Relaxed structures from a DFT study of these cases:
- bulk polar (Pca21) Hf0.5Zr0.5O2; ordered alloy, stress-free
- bulk hcp Ru; stress-free
- a shorted capacitor of polar (Pca21) Hf0.5Zr0.5O2 (111) between Ru(0001) electrodes; 6 cation planes thick, ordered alloy, hcp Ru strained to fit the film, abrupt single-domain model

They can include metastable forms, forms that only their symmetry keeps from distorting, and reference structures, such as a clean host or a free molecule. Many lattices were held, and may come from another functional. Learned potentials proposed many of the starting structures, and made any amorphous part.

A periodic stack of film and electrode (12 Hf, 49 O, 42 Ru and 12 Zr atoms), relaxed in r2SCAN+rVV10 with its third lattice vector free:
115
Lattice="-3.4862 6.227 0 -7.2698 0 0 -2.5839 -0.132 30.9612" pbc="T T T"
Hf -8.952 3.225 0.152
O -3.521 2 0.482
O -9.039 5.386 0.917
O -6.939 2.944 0.956
O -0.65 0.403 1.7
O -4.593 3.771 1.916
O -3.329 0.003 2.062
O -9.135 3.207 2.254
Hf -3.561 2.048 2.738
O -5.479 1.175 2.763
Zr -7.288 2.099 2.881
Zr -8.676 5.282 2.984
Hf -5.172 5.351 3.073
O -6.942 4.116 3.494
O -1.766 1.215 3.802
O -3.226 5.116 3.871
O -4.111 2.544 4.623
O -8.075 5.854 4.948
O -6.835 2.124 5.059
O -5.354 5.333 5.206
O -8.968 3.305 5.665
Hf -7.02 4.149 5.721
Zr -3.51 4.221 5.827
Zr -1.411 1.174 5.911
Hf -5.168 1.258 6.015
O -6.945 0.008 6.439
O -3.222 1.03 6.823
O -5.233 3.337 6.752
O -7.59 4.646 7.596
O -8.075 1.755 7.886
O -10.316 4.238 8
O -5.356 1.229 8.147
O -5.182 5.426 8.593
Hf -7.027 0.044 8.663
Zr -3.51 0.111 8.771
Zr -4.893 3.295 8.864
Hf -8.654 3.374 8.969
O -3.159 2.127 9.39
O -8.73 5.458 9.698
O -6.705 3.165 9.791
O -7.605 0.552 10.542
O -4.27 3.9 10.811
O -3.035 0.101 10.929
O -8.835 3.348 11.106
O -5.186 1.331 11.472
Hf -3.244 2.149 11.594
Zr -6.978 2.235 11.72
Zr -8.377 5.413 11.799
Hf -4.858 5.488 11.925
O -6.619 4.235 12.4
O -8.729 1.362 12.656
O -10.181 5.33 12.758
O -3.883 2.763 13.396
O -7.658 6.159 13.612
O -6.502 2.196 13.931
O -5.051 5.513 14.08
O -8.596 3.556 14.406
Hf -6.731 4.366 14.575
Zr -8.292 1.318 14.704
Zr -10.487 4.295 14.664
Hf -4.808 1.354 14.888
O -6.712 0.079 15.408
O -2.824 1.709 15.54
O -4.927 3.455 15.571
O -7.645 5.587 16.076
Ru -10.839 6.143 17.517
Ru -9.509 1.686 17.563
Ru -6.872 2.537 17.614
Ru -4.351 3.43 17.593
Ru -8.803 4.354 17.601
Ru -4.827 0.76 17.677
Ru -6.332 5.226 17.672
Ru -8.964 0.173 19.602
Ru -6.385 1.053 19.646
Ru -3.756 1.95 19.638
Ru -8.41 2.818 19.624
Ru -10.438 4.606 19.592
Ru -5.8 3.705 19.659
Ru -7.832 5.469 19.728
Ru -9.465 1.639 21.748
Ru -4.23 3.433 21.731
Ru -6.252 5.204 21.749
Ru -10.935 6.077 21.749
Ru -4.818 0.762 21.754
Ru -6.861 2.532 21.757
Ru -8.915 4.299 21.757
Ru -8.998 0.132 23.884
Ru -6.36 1.027 23.871
Ru -3.769 1.923 23.884
Ru -8.416 2.808 23.868
Ru -5.784 3.708 23.892
Ru -10.45 4.575 23.894
Ru -7.814 5.482 23.908
Ru -4.823 0.734 26.017
Ru -9.481 1.638 25.971
Ru -6.858 2.523 25.962
Ru -4.261 3.393 26.019
Ru -8.866 4.293 25.993
Ru -6.271 5.193 26.049
Ru -10.906 6.087 25.968
Ru -8.89 0.237 28.014
Ru -6.356 1.011 27.988
Ru -3.748 1.863 28.033
Ru -8.379 2.813 27.961
Ru -10.418 4.563 27.972
Ru -5.84 3.689 28.081
Ru -7.894 5.449 28.119
O -10.402 4.316 29.937
O -8.236 0.929 30.134
O -3.666 1.487 30.081
O -5.875 4.05 30.188
O -8.051 5.205 30.483
Hf -6.121 6.052 30.813
Zr -7.782 3.045 30.85
Zr -9.931 6.072 30.886

A periodic stack of film and electrode (12 Hf, 49 O, 42 Ru and 12 Zr atoms), relaxed in r2SCAN+rVV10 with its third lattice vector free:
115
Lattice="-3.4862 6.227 0 -7.2698 0 0 -1.5229 -2.1908 31.0133" pbc="T T T"
Hf -9.002 3.25 0.1
O -3.554 2.014 0.46
O -7.015 2.894 0.9
O -9.046 5.365 0.909
O -0.694 0.388 1.702
O -4.664 3.753 1.895
O -3.376 0.007 2.044
O -9.185 3.198 2.223
O -5.531 1.171 2.744
Hf -3.6 2.033 2.713
Zr -7.343 2.094 2.86
Zr -8.727 5.275 2.961
Hf -5.23 5.349 3.059
O -6.993 4.109 3.468
O -1.815 1.209 3.786
O -3.281 5.098 3.848
O -4.157 2.531 4.603
O -8.127 5.843 4.934
O -6.887 2.118 5.039
O -5.409 5.327 5.186
O -9.018 3.297 5.65
Hf -7.073 4.141 5.703
Zr -3.561 4.212 5.801
Zr -1.465 1.167 5.897
Hf -5.218 1.25 5.993
O -7 0.001 6.42
O -5.284 3.331 6.729
O -3.275 1.02 6.808
O -7.639 4.635 7.584
O -8.129 1.747 7.869
O -3.095 4.232 7.978
O -5.408 1.217 8.127
Hf -7.077 0.033 8.644
O -5.237 5.423 8.568
Zr -3.564 0.104 8.76
Zr -4.948 3.295 8.84
Hf -8.704 3.371 8.949
O -3.215 2.118 9.373
O -8.784 5.452 9.693
O -6.755 3.137 9.768
O -7.667 0.543 10.523
O -4.316 3.909 10.768
O -3.094 0.092 10.924
O -8.882 3.347 11.09
O -5.236 1.299 11.524
Hf -3.295 2.153 11.563
Zr -7.061 2.204 11.692
Zr -4.932 -0.831 11.805
Hf -1.416 -0.753 11.928
O -6.649 4.224 12.361
O -8.828 1.345 12.642
O -6.741 -0.884 12.739
O -3.98 2.81 13.328
O -4.224 -0.191 13.732
O -6.642 2.187 13.844
O -1.591 -0.723 14.117
O -8.677 3.535 14.369
Hf -6.778 4.27 14.535
Zr -8.389 1.308 14.737
Zr -10.554 4.271 14.676
Hf -4.941 1.374 14.759
O -6.58 0.128 15.326
O -3.019 1.7 15.42
O -5.096 3.391 15.471
Ru -5.977 0.412 17.379
Ru -3.179 1.386 17.448
Ru -8.501 -0.396 17.52
Ru -7.913 2.321 17.494
Ru -5.296 3.226 17.495
Ru -9.889 4.062 17.547
Ru -7.361 4.924 17.468
Ru -2.784 -0.117 19.517
Ru -7.419 0.793 19.522
Ru -4.818 1.659 19.474
Ru -9.452 2.547 19.544
Ru -6.859 3.466 19.544
Ru -4.214 4.337 19.543
Ru -5.386 -0.99 19.552
Ru -3.839 -1.284 21.641
Ru -8.492 -0.395 21.626
Ru -5.867 0.504 21.611
Ru -3.27 1.381 21.617
Ru -7.904 2.271 21.638
Ru -5.287 3.142 21.621
Ru -9.939 4.045 21.646
Ru -2.779 -0.11 23.749
Ru -11.513 4.32 23.741
Ru -5.383 -1.01 23.765
Ru -7.43 0.769 23.758
Ru -4.8 1.675 23.768
Ru -9.469 2.54 23.776
Ru -6.829 3.446 23.768
Ru -5.858 0.5 25.827
Ru -9.932 4.041 25.848
Ru -3.833 -1.29 25.899
Ru -8.503 -0.411 25.854
Ru -3.274 1.357 25.914
Ru -7.903 2.276 25.868
Ru -5.282 3.144 25.921
Ru -7.51 0.782 27.83
Ru -7.95 -1.871 27.895
Ru -5.371 -1.129 27.889
Ru -2.714 -0.174 27.945
Ru -9.436 2.528 27.896
Ru -4.757 1.744 28.029
Ru -6.909 3.476 27.957
O -5.948 0.433 28.985
O -9.381 2.259 29.89
O -2.713 -0.558 30.014
O -7.276 -1.199 30.179
O -4.79 2.124 30.2
O -7.06 3.123 30.553
Hf -1.66 -2.179 30.851
Zr -6.761 1.022 30.925
Zr -8.957 4.016 30.892
